Relaxed structures from a DFT study of interstitial O at the (111) twin boundary in MnP-type NiSi

They can include metastable forms and reference structures, such as a clean host or a free molecule. Learned potentials proposed many of the starting structures, and made any amorphous part.

A periodic cell (Ni120OSi120), relaxed in r2SCAN with the first 42 atoms held:
241
Lattice="10.3848 6.2326 0 -7.9396 6.2326 0 0 0 25.4229" pbc="T T T"
Ni 0.103 1.314 0
Ni -0.793 5.013 0
Ni 5.316 5.013 0
Ni -1.729 7.547 0
Ni 4.38 7.547 0
Ni 3.484 11.246 0
Si -4.029 7.242 1.133
Si 2.079 7.241 1.133
Si 8.188 7.241 1.133
Ni 2.18 2.553 1.3
Si -0.035 3.245 1.3
Si -2.482 4.264 1.333
Si 3.626 4.264 1.333
Ni 0.349 8.785 1.3
Ni 6.457 8.785 1.3
Si -1.867 9.478 1.3
Si 4.241 9.478 1.3
Si 1.794 10.497 1.333
Ni -4.705 5.041 1.553
Ni 1.403 5.041 1.553
Ni 7.512 5.041 1.553
Si -6.441 6.582 1.653
Si -0.333 6.581 1.653
Si 5.776 6.581 1.653
Si -6.441 6.582 23.769
Si -0.333 6.581 23.769
Si 5.776 6.581 23.769
Ni -4.705 5.041 23.87
Ni 1.403 5.041 23.87
Ni 7.512 5.041 23.87
Ni 2.18 2.553 24.123
Si -0.035 3.245 24.123
Si -2.482 4.264 24.09
Si 3.626 4.264 24.09
Ni 0.349 8.785 24.123
Ni 6.457 8.785 24.123
Si -1.867 9.478 24.123
Si 4.241 9.478 24.123
Si 1.794 10.497 24.09
Si -4.029 7.242 24.29
Si 2.079 7.241 24.29
Si 8.188 7.241 24.29
Ni -2.552 6.248 2.475
Ni 3.554 6.246 2.484
Ni 9.667 6.249 2.476
Ni -1.694 2.524 2.751
Ni -3.529 8.759 2.751
Ni 2.583 8.759 2.752
Si 2.142 2.176 3.5
Si 0.31 8.406 3.495
Si 6.416 8.403 3.495
Ni 0.43 3.692 3.661
Ni -1.402 9.927 3.651
Ni 4.709 9.928 3.66
Si -4.286 5.483 3.801
Si 1.823 5.474 3.804
Si 7.931 5.478 3.797
Si -1.822 4.498 3.867
Si 4.285 4.495 3.884
Si 2.459 10.734 3.875
Ni -6.515 6.243 3.995
Ni -0.408 6.238 3.984
Ni 5.697 6.236 3.994
Si -0.299 1.532 4.236
Si -2.131 7.768 4.227
Si 3.983 7.77 4.239
Ni -4.386 7.48 4.983
Ni 1.732 7.479 4.969
Ni 7.832 7.472 4.973
Ni -3.536 3.737 5.218
Ni 2.569 3.739 5.241
Ni 0.742 9.976 5.218
Si 0.313 3.425 5.943
Si -1.529 9.67 5.926
Si 4.598 9.671 5.944
Ni -1.392 4.958 6.137
Ni 4.711 4.959 6.167
Ni 2.89 11.204 6.155
Si -6.101 6.727 6.306
Si -0.006 6.735 6.272
Si 6.11 6.718 6.298
Si -3.644 5.726 6.375
Si 2.464 5.736 6.386
Si 8.572 5.725 6.378
Ni -0.422 1.256 6.523
Ni -2.258 7.496 6.503
Ni 3.857 7.501 6.526
Si -2.127 2.786 6.71
Si 2.16 9.043 6.712
Si 3.975 2.788 6.753
Ni -0.105 8.747 7.41
Ni 6.003 8.711 7.439
Ni 1.714 2.478 7.454
Ni -5.361 4.978 7.705
Ni 0.732 4.982 7.692
Ni 6.858 4.966 7.698
Si -1.547 4.655 8.407
Si 2.779 10.933 8.449
Si 4.607 4.684 8.454
Ni -3.241 6.213 8.686
Ni 2.88 6.222 8.706
Ni 8.979 6.201 8.698
Si 0.013 1.697 8.812
Si 0.667 7.029 8.762
Si -1.833 7.982 8.763
Si 4.308 7.962 8.812
Si -5.47 6.97 8.901
Si 6.75 6.961 8.864
Ni -2.244 2.501 8.985
Ni 3.858 2.531 9.048
Ni 2.075 8.778 8.979
Si -3.955 4.03 9.186
Si 2.163 4.046 9.155
Si 0.336 10.266 9.19
Ni -0.131 3.675 9.892
Ni 6.008 3.681 9.939
Ni 4.171 9.935 9.947
Ni -1.044 6.218 10.024
Ni -7.21 6.212 10.234
Ni 5.035 6.2 10.2
Si -3.286 5.876 11.018
Ni 1.115 7.436 10.985
Si 2.872 5.885 11.064
Si 8.898 5.858 11.055
Ni 7.154 7.384 11.115
Ni -5.041 7.404 11.15
Si -1.816 2.926 11.346
Ni 2.195 3.642 11.349
Si 0.552 5.262 11.262
Si -1.134 8.127 11.346
Si 0.668 1.981 11.386
Si 4.388 2.939 11.413
Ni -4.023 3.665 11.393
Si 4.937 8.18 11.371
Si 2.503 9.229 11.392
Ni 0.28 9.876 11.395
Si -5.724 5.225 11.577
Si 6.492 5.19 11.576
Ni -1.029 1.21 12.712
Ni -2.17 4.77 12.711
Ni 4.213 4.881 12.71
O -0.219 5.156 12.712
Ni -2.83 7.405 12.711
Ni 3.232 7.46 12.711
Ni 2.356 11.144 12.71
Si -5.725 5.225 13.846
Si 6.493 5.19 13.847
Si 0.668 1.98 14.037
Si 4.388 2.94 14.009
Ni -4.024 3.664 14.029
Si 2.502 9.229 14.03
Ni 0.28 9.876 14.028
Si -1.817 2.927 14.077
Ni 2.195 3.641 14.074
Si -1.134 8.126 14.076
Si 4.938 8.179 14.051
Si 0.552 5.261 14.161
Ni -5.041 7.404 14.272
Ni 7.155 7.383 14.308
Si -3.286 5.876 14.404
Si 2.873 5.884 14.358
Si 8.899 5.858 14.368
Ni 1.116 7.436 14.438
Ni -7.21 6.212 15.189
Ni 5.035 6.2 15.223
Ni -1.045 6.217 15.399
Ni -0.131 3.675 15.531
Ni 6.008 3.681 15.483
Ni 4.171 9.934 15.476
Si -3.954 4.03 16.236
Si 0.336 10.267 16.232
Si 2.163 4.045 16.268
Ni -2.244 2.501 16.436
Ni 3.857 2.532 16.372
Ni 2.075 8.779 16.442
Si -5.47 6.971 16.521
Si 0.012 1.696 16.612
Si 6.75 6.961 16.559
Si 4.307 7.961 16.611
Ni -3.242 6.212 16.736
Ni 2.879 6.222 16.716
Ni 8.978 6.201 16.725
Si 0.666 7.03 16.66
Si -1.835 7.981 16.66
Si -1.548 4.654 17.015
Si 4.607 4.684 16.968
Si 2.779 10.932 16.973
Ni -5.361 4.978 17.717
Ni 0.732 4.982 17.73
Ni 6.858 4.966 17.724
Ni 1.714 2.477 17.969
Ni -0.106 8.747 18.012
Ni 6.003 8.711 17.983
Si -2.127 2.786 18.712
Si 3.974 2.788 18.669
Si 2.159 9.043 18.71
Ni -0.422 1.255 18.901
Ni -2.259 7.496 18.919
Ni 3.856 7.501 18.896
Si -3.644 5.726 19.047
Si 2.463 5.737 19.036
Si 8.573 5.725 19.044
Si -6.101 6.727 19.117
Si 6.109 6.718 19.124
Si -0.007 6.735 19.151
Ni -1.392 4.959 19.285
Ni 4.71 4.959 19.255
Ni 2.89 11.204 19.267
Si 0.312 3.425 19.48
Si -1.531 9.67 19.497
Si 4.597 9.671 19.48
Ni -3.537 3.737 20.204
Ni 2.568 3.74 20.181
Ni 0.741 9.977 20.204
Ni -4.386 7.48 20.44
Ni 7.83 7.472 20.449
Ni 1.731 7.479 20.453
Si -0.299 1.532 21.186
Si -2.131 7.768 21.196
Si 3.982 7.77 21.184
Ni -6.515 6.243 21.428
Ni -0.408 6.238 21.439
Ni 5.696 6.236 21.428
Si 4.284 4.495 21.538
Si 2.459 10.734 21.547
Si -1.822 4.498 21.555
Si -4.286 5.482 21.622
Si 1.823 5.475 21.619
Si 7.931 5.478 21.626
Ni 0.43 3.692 21.763
Ni -1.402 9.926 21.772
Ni 4.709 9.927 21.764
Si 2.142 2.176 21.923
Si 0.31 8.406 21.928
Si 6.415 8.403 21.928
Ni -1.695 2.524 22.672
Ni -3.53 8.759 22.672
Ni 2.583 8.759 22.671
Ni -2.552 6.248 22.947
Ni 3.554 6.246 22.939
Ni 9.666 6.249 22.946

A periodic cell (Ni120OSi120), relaxed in r2SCAN with the first 42 atoms held:
241
Lattice="10.3848 6.2326 0 -7.9396 6.2326 0 0 0 25.4229" pbc="T T T"
Ni 0.103 1.314 0
Ni -0.793 5.013 0
Ni 5.316 5.013 0
Ni -1.729 7.547 0
Ni 4.38 7.547 0
Ni 3.484 11.246 0
Si -4.029 7.242 1.133
Si 2.079 7.241 1.133
Si 8.188 7.241 1.133
Ni 2.18 2.553 1.3
Si -0.035 3.245 1.3
Si -2.482 4.264 1.333
Si 3.626 4.264 1.333
Ni 0.349 8.785 1.3
Ni 6.457 8.785 1.3
Si -1.867 9.478 1.3
Si 4.241 9.478 1.3
Si 1.794 10.497 1.333
Ni -4.705 5.041 1.553
Ni 1.403 5.041 1.553
Ni 7.512 5.041 1.553
Si -6.441 6.582 1.653
Si -0.333 6.581 1.653
Si 5.776 6.581 1.653
Si -6.441 6.582 23.769
Si -0.333 6.581 23.769
Si 5.776 6.581 23.769
Ni -4.705 5.041 23.87
Ni 1.403 5.041 23.87
Ni 7.512 5.041 23.87
Ni 2.18 2.553 24.123
Si -0.035 3.245 24.123
Si -2.482 4.264 24.09
Si 3.626 4.264 24.09
Ni 0.349 8.785 24.123
Ni 6.457 8.785 24.123
Si -1.867 9.478 24.123
Si 4.241 9.478 24.123
Si 1.794 10.497 24.09
Si -4.029 7.242 24.29
Si 2.079 7.241 24.29
Si 8.188 7.241 24.29
Ni -2.554 6.247 2.483
Ni 3.558 6.249 2.479
Ni 9.664 6.246 2.479
Ni -1.698 2.527 2.752
Ni -3.526 8.759 2.755
Ni 2.582 8.758 2.753
Si 2.141 2.173 3.498
Si 0.308 8.407 3.499
Si 6.417 8.408 3.501
Ni 0.431 3.696 3.656
Ni -1.402 9.928 3.667
Ni 4.706 9.926 3.665
Si -4.286 5.478 3.806
Si 1.822 5.482 3.801
Si 7.931 5.479 3.804
Si -1.822 4.498 3.885
Si 4.288 4.501 3.877
Si 2.453 10.729 3.878
Ni -6.519 6.238 3.991
Ni -0.411 6.242 3.997
Ni 5.699 6.242 3.997
Si -0.3 1.536 4.229
Si -2.13 7.769 4.242
Si 3.976 7.766 4.243
Ni -4.384 7.478 4.982
Ni 1.721 7.479 4.982
Ni 7.829 7.478 4.982
Ni -3.538 3.74 5.239
Ni 2.573 3.741 5.225
Ni 0.741 9.97 5.234
Si 0.307 3.438 5.932
Si 4.589 9.656 5.947
Si -1.516 9.667 5.951
Ni -1.397 4.964 6.169
Ni 4.714 4.966 6.159
Ni 2.881 11.187 6.159
Si -6.11 6.717 6.289
Si -0.002 6.732 6.306
Si 6.112 6.725 6.308
Si -3.644 5.732 6.39
Si 2.457 5.731 6.378
Si 8.568 5.726 6.386
Ni -0.426 1.258 6.505
Ni -2.253 7.497 6.53
Ni 3.854 7.492 6.529
Si -2.128 2.793 6.743
Si 3.985 2.801 6.732
Si 2.146 9.021 6.744
Ni 1.721 2.488 7.419
Ni -0.112 8.718 7.46
Ni 6.002 8.717 7.456
Ni -5.365 4.968 7.699
Ni 0.73 4.982 7.699
Ni 6.852 4.975 7.711
Si 4.599 4.69 8.447
Si 2.761 10.914 8.447
Si -1.518 4.69 8.461
Ni -3.24 6.214 8.714
Ni 2.876 6.218 8.693
Ni 8.985 6.215 8.704
Si 0.001 1.742 8.756
Si -5.476 6.985 8.821
Si -1.82 7.953 8.818
Si 4.285 7.965 8.814
Si 0.643 6.975 8.889
Si 6.746 6.974 8.876
Ni -2.245 2.529 9.03
Ni 3.869 2.538 9.003
Ni 2.035 8.759 9.029
Si 2.154 4.05 9.145
Si -3.963 4.043 9.202
Si 0.324 10.277 9.2
Ni 5.999 3.698 9.936
Ni 4.153 9.934 9.949
Ni -0.125 3.69 9.959
Ni -7.192 6.218 10.181
Ni -1.085 6.207 10.217
Ni 5.009 6.207 10.207
Si 2.8 5.894 11.043
Si 8.893 5.86 11.038
Ni -4.974 7.371 10.986
Si -3.292 5.848 11.061
Ni 1.057 7.426 11.145
Ni 7.133 7.399 11.116
Si 0.516 1.905 11.304
Ni 2.151 3.696 11.292
Si -1.809 2.968 11.415
Si 4.356 2.968 11.384
Ni -4.017 3.662 11.408
Si -1.169 8.188 11.377
Si 4.926 8.187 11.374
Si 2.493 9.225 11.409
Ni 0.276 9.901 11.407
Si -5.728 5.236 11.57
Si 0.402 5.234 11.572
Si 6.475 5.209 11.576
Ni -1.172 1.167 12.712
O 1.461 2.305 12.708
Ni -1.928 4.906 12.71
Ni 4.17 4.895 12.711
Ni -2.873 7.442 12.711
Ni 3.237 7.454 12.712
Ni 2.347 11.158 12.71
Si 6.475 5.209 13.846
Si -5.726 5.236 13.853
Si 0.403 5.233 13.851
Si -1.806 2.969 14.007
Si 4.356 2.967 14.038
Ni -4.015 3.661 14.015
Si -1.169 8.186 14.045
Si 4.927 8.186 14.048
Si 2.493 9.226 14.014
Ni 0.276 9.9 14.016
Si 0.522 1.905 14.117
Ni 2.152 3.695 14.132
Ni 1.058 7.426 14.277
Ni 7.135 7.398 14.306
Si -3.29 5.847 14.36
Si 2.801 5.895 14.379
Si 8.894 5.858 14.384
Ni -4.973 7.37 14.44
Ni -7.191 6.218 15.242
Ni -1.084 6.206 15.207
Ni 5.01 6.206 15.217
Ni -0.123 3.689 15.464
Ni 5.999 3.697 15.486
Ni 4.153 9.934 15.473
Si -3.963 4.042 16.22
Si 0.324 10.276 16.222
Si 2.155 4.05 16.278
Ni -2.245 2.529 16.39
Ni 3.869 2.539 16.419
Ni 2.036 8.76 16.392
Si 0.644 6.976 16.534
Si 6.746 6.974 16.546
Si -5.477 6.985 16.603
Si -1.82 7.953 16.605
Si 4.284 7.964 16.609
Si 0 1.741 16.666
Ni -3.242 6.214 16.707
Ni 2.876 6.218 16.73
Ni 8.984 6.215 16.718
Si -1.518 4.689 16.962
Si 4.599 4.689 16.975
Si 2.762 10.913 16.975
Ni -5.365 4.968 17.725
Ni 0.731 4.982 17.725
Ni 6.852 4.975 17.712
Ni 1.721 2.487 18.004
Ni -0.112 8.718 17.963
Ni 6.002 8.716 17.967
Si -2.127 2.792 18.679
Si 3.985 2.801 18.691
Si 2.146 9.021 18.678
Ni -0.426 1.258 18.918
Ni -2.253 7.497 18.893
Ni 3.854 7.492 18.894
Si -3.643 5.732 19.031
Si 2.458 5.731 19.044
Si 8.569 5.726 19.036
Si -6.11 6.716 19.134
Si -0.002 6.731 19.118
Si 6.112 6.725 19.115
Ni -1.396 4.963 19.253
Ni 4.714 4.966 19.263
Ni 2.881 11.187 19.263
Si 0.307 3.438 19.491
Si -1.516 9.667 19.473
Si 4.589 9.656 19.476
Ni -3.538 3.741 20.182
Ni 2.573 3.741 20.197
Ni 0.742 9.97 20.188
Ni -4.384 7.478 20.44
Ni 1.721 7.478 20.441
Ni 7.829 7.477 20.44
Si -0.3 1.536 21.194
Si -2.13 7.769 21.181
Si 3.976 7.767 21.181
Ni -6.518 6.238 21.432
Ni -0.411 6.242 21.425
Ni 5.7 6.242 21.425
Si -1.821 4.498 21.537
Si 4.288 4.501 21.545
Si 2.454 10.729 21.544
Si -4.286 5.477 21.617
Si 1.822 5.481 21.622
Si 7.931 5.479 21.619
Ni 0.431 3.695 21.768
Ni -1.402 9.928 21.758
Ni 4.706 9.925 21.76
Si 2.141 2.173 21.926
Si 0.308 8.408 21.924
Si 6.418 8.408 21.922
Ni -1.698 2.528 22.671
Ni -3.527 8.759 22.668
Ni 2.581 8.758 22.669
Ni -2.553 6.247 22.939
Ni 3.558 6.249 22.943
Ni 9.664 6.246 22.943

A periodic cell (Ni120OSi120), relaxed in r2SCAN with the first 42 atoms held:
241
Lattice="10.3848 6.2326 0 -7.9396 6.2326 0 0 0 25.4229" pbc="T T T"
Ni 0.103 1.314 0
Ni -0.793 5.013 0
Ni 5.316 5.013 0
Ni -1.729 7.547 0
Ni 4.38 7.547 0
Ni 3.484 11.246 0
Si -4.029 7.242 1.133
Si 2.079 7.241 1.133
Si 8.188 7.241 1.133
Ni 2.18 2.553 1.3
Si -0.035 3.245 1.3
Si -2.482 4.264 1.333
Si 3.626 4.264 1.333
Ni 0.349 8.785 1.3
Ni 6.457 8.785 1.3
Si -1.867 9.478 1.3
Si 4.241 9.478 1.3
Si 1.794 10.497 1.333
Ni -4.705 5.041 1.553
Ni 1.403 5.041 1.553
Ni 7.512 5.041 1.553
Si -6.441 6.582 1.653
Si -0.333 6.581 1.653
Si 5.776 6.581 1.653
Si -6.441 6.582 23.769
Si -0.333 6.581 23.769
Si 5.776 6.581 23.769
Ni -4.705 5.041 23.87
Ni 1.403 5.041 23.87
Ni 7.512 5.041 23.87
Ni 2.18 2.553 24.123
Si -0.035 3.245 24.123
Si -2.482 4.264 24.09
Si 3.626 4.264 24.09
Ni 0.349 8.785 24.123
Ni 6.457 8.785 24.123
Si -1.867 9.478 24.123
Si 4.241 9.478 24.123
Si 1.794 10.497 24.09
Si -4.029 7.242 24.29
Si 2.079 7.241 24.29
Si 8.188 7.241 24.29
Ni -2.552 6.247 2.482
Ni 3.557 6.248 2.478
Ni 9.664 6.247 2.479
Ni -1.696 2.527 2.752
Ni -3.525 8.757 2.755
Ni 2.58 8.758 2.753
Si 2.144 2.173 3.498
Si 0.307 8.402 3.497
Si 6.416 8.408 3.497
Ni 0.433 3.695 3.66
Ni -1.403 9.924 3.664
Ni 4.706 9.928 3.661
Si -4.285 5.479 3.804
Si 1.825 5.479 3.802
Si 7.929 5.476 3.8
Si -1.819 4.498 3.883
Si 4.288 4.499 3.873
Si 2.455 10.73 3.874
Ni -6.517 6.24 3.991
Ni -0.408 6.239 3.997
Ni 5.699 6.24 3.99
Si -0.297 1.538 4.23
Si -2.13 7.764 4.245
Si 3.977 7.766 4.237
Ni -4.381 7.476 4.982
Ni 1.72 7.474 4.981
Ni 7.833 7.478 4.972
Ni -3.538 3.742 5.231
Ni 2.577 3.739 5.226
Ni 0.741 9.963 5.226
Si 0.315 3.437 5.94
Si -1.515 9.654 5.947
Si 4.59 9.661 5.941
Ni 4.72 4.96 6.15
Ni 2.886 11.189 6.147
Ni -1.393 4.963 6.17
Si -6.108 6.726 6.295
Si 0.001 6.726 6.31
Si 6.111 6.725 6.294
Si -3.643 5.729 6.394
Si 2.463 5.727 6.381
Si 8.573 5.725 6.362
Ni -0.421 1.262 6.507
Ni -2.252 7.493 6.535
Ni 3.856 7.493 6.518
Si -2.125 2.797 6.721
Si 3.983 2.796 6.736
Si 2.147 9.018 6.735
Ni 1.72 2.494 7.444
Ni 6.001 8.72 7.44
Ni -0.108 8.711 7.463
Ni -5.365 4.972 7.706
Ni 0.735 4.974 7.712
Ni 6.856 4.965 7.685
Si 4.617 4.689 8.439
Si 2.754 10.897 8.421
Si -1.513 4.674 8.465
Ni -3.229 6.206 8.724
Ni 2.889 6.226 8.678
Ni 8.977 6.209 8.656
Si -0.013 1.726 8.782
Si -5.443 6.99 8.821
Si 6.746 6.968 8.833
Si -1.808 7.938 8.826
Si 4.288 7.972 8.801
Si 0.655 6.969 8.892
Ni -2.244 2.516 8.987
Ni 3.888 2.543 9.013
Ni 2.035 8.758 9.023
Si -3.96 4.029 9.203
Si 2.174 4.068 9.165
Si 0.331 10.289 9.192
Ni 6.018 3.689 9.933
Ni 4.144 9.93 9.943
Ni -0.131 3.659 9.99
Ni -7.163 6.191 10.111
Ni -1.06 6.175 10.226
Ni 5.028 6.209 10.182
Si 2.833 5.899 11.029
Si 8.924 5.875 10.994
Ni -4.93 7.405 11.043
Si -3.282 5.823 11.066
Ni 1.07 7.404 11.145
Ni 7.101 7.399 11.06
Si 0.901 1.955 11.177
Ni 2.248 3.7 11.349
Si -1.898 2.989 11.371
Si 4.403 2.974 11.417
Ni -4.068 3.673 11.407
Si -1.137 8.169 11.37
Si 4.907 8.179 11.363
Si 2.491 9.213 11.407
Ni 0.279 9.901 11.393
Si -5.773 5.245 11.578
Si 0.444 5.189 11.58
Si 6.496 5.218 11.57
O 0.338 1.684 12.71
Ni -1.909 4.891 12.711
Ni 4.225 4.92 12.71
Ni -2.824 7.424 12.712
Ni 3.235 7.441 12.711
Ni 8.894 7.383 12.712
Ni 2.292 11.116 12.711
Si -5.773 5.245 13.846
Si 0.443 5.189 13.842
Si 6.495 5.217 13.852
Si 4.402 2.975 14.005
Ni -4.068 3.673 14.016
Si 2.49 9.213 14.015
Ni 0.279 9.901 14.03
Si -1.898 2.99 14.052
Ni 2.246 3.699 14.073
Si -1.137 8.168 14.052
Si 4.907 8.178 14.059
Si 0.9 1.953 14.245
Ni 1.071 7.404 14.278
Si -3.282 5.822 14.356
Si 2.834 5.898 14.392
Si 8.925 5.875 14.43
Ni -4.93 7.405 14.381
Ni 7.1 7.398 14.362
Ni -1.06 6.175 15.197
Ni 5.027 6.209 15.242
Ni -7.163 6.191 15.313
Ni -0.13 3.659 15.433
Ni 6.018 3.688 15.489
Ni 4.144 9.929 15.48
Si -3.96 4.029 16.219
Si 0.331 10.288 16.231
Si 2.174 4.067 16.257
Ni -2.244 2.516 16.435
Ni 3.888 2.543 16.408
Ni 2.035 8.758 16.398
Si 0.654 6.969 16.531
Si -0.013 1.726 16.642
Si -5.444 6.99 16.602
Si 6.746 6.968 16.589
Si -1.808 7.938 16.597
Si 4.287 7.972 16.623
Ni -3.23 6.206 16.698
Ni 2.888 6.225 16.744
Ni 8.976 6.208 16.768
Si -1.513 4.673 16.957
Si 4.616 4.689 16.983
Si 2.754 10.896 17.002
Ni -5.365 4.972 17.717
Ni 0.736 4.975 17.711
Ni 6.856 4.965 17.738
Ni 1.72 2.494 17.98
Ni -0.108 8.711 17.96
Ni 6.001 8.72 17.983
Si -2.125 2.797 18.701
Si 3.983 2.797 18.687
Si 2.147 9.017 18.688
Ni -0.422 1.261 18.917
Ni -2.252 7.493 18.888
Ni 3.856 7.493 18.905
Si -3.643 5.729 19.028
Si 2.463 5.727 19.041
Si 8.574 5.725 19.061
Si -6.108 6.726 19.128
Si 0.001 6.726 19.113
Si 6.111 6.725 19.129
Ni -1.392 4.964 19.253
Ni 4.719 4.96 19.272
Ni 2.886 11.189 19.276
Si 0.314 3.437 19.483
Si -1.515 9.654 19.476
Si 4.59 9.661 19.482
Ni -3.538 3.742 20.192
Ni 2.576 3.739 20.197
Ni 0.741 9.963 20.196
Ni -4.382 7.475 20.441
Ni 1.72 7.473 20.442
Ni 7.832 7.478 20.45
Si -0.297 1.538 21.193
Si -2.13 7.765 21.178
Si 3.976 7.766 21.187
Ni -6.517 6.24 21.431
Ni -0.408 6.24 21.425
Ni 5.7 6.24 21.433
Si -1.819 4.498 21.539
Si 4.289 4.499 21.549
Si 2.455 10.73 21.548
Si -4.285 5.479 21.619
Si 1.824 5.479 21.622
Si 7.929 5.475 21.624
Ni 0.433 3.695 21.764
Ni -1.402 9.923 21.76
Ni 4.706 9.927 21.763
Si 2.144 2.173 21.925
Si 0.307 8.402 21.926
Si 6.416 8.409 21.926
Ni -1.697 2.528 22.671
Ni -3.526 8.757 22.668
Ni 2.58 8.758 22.67
Ni -2.552 6.247 22.94
Ni 3.557 6.248 22.945
Ni 9.664 6.247 22.943
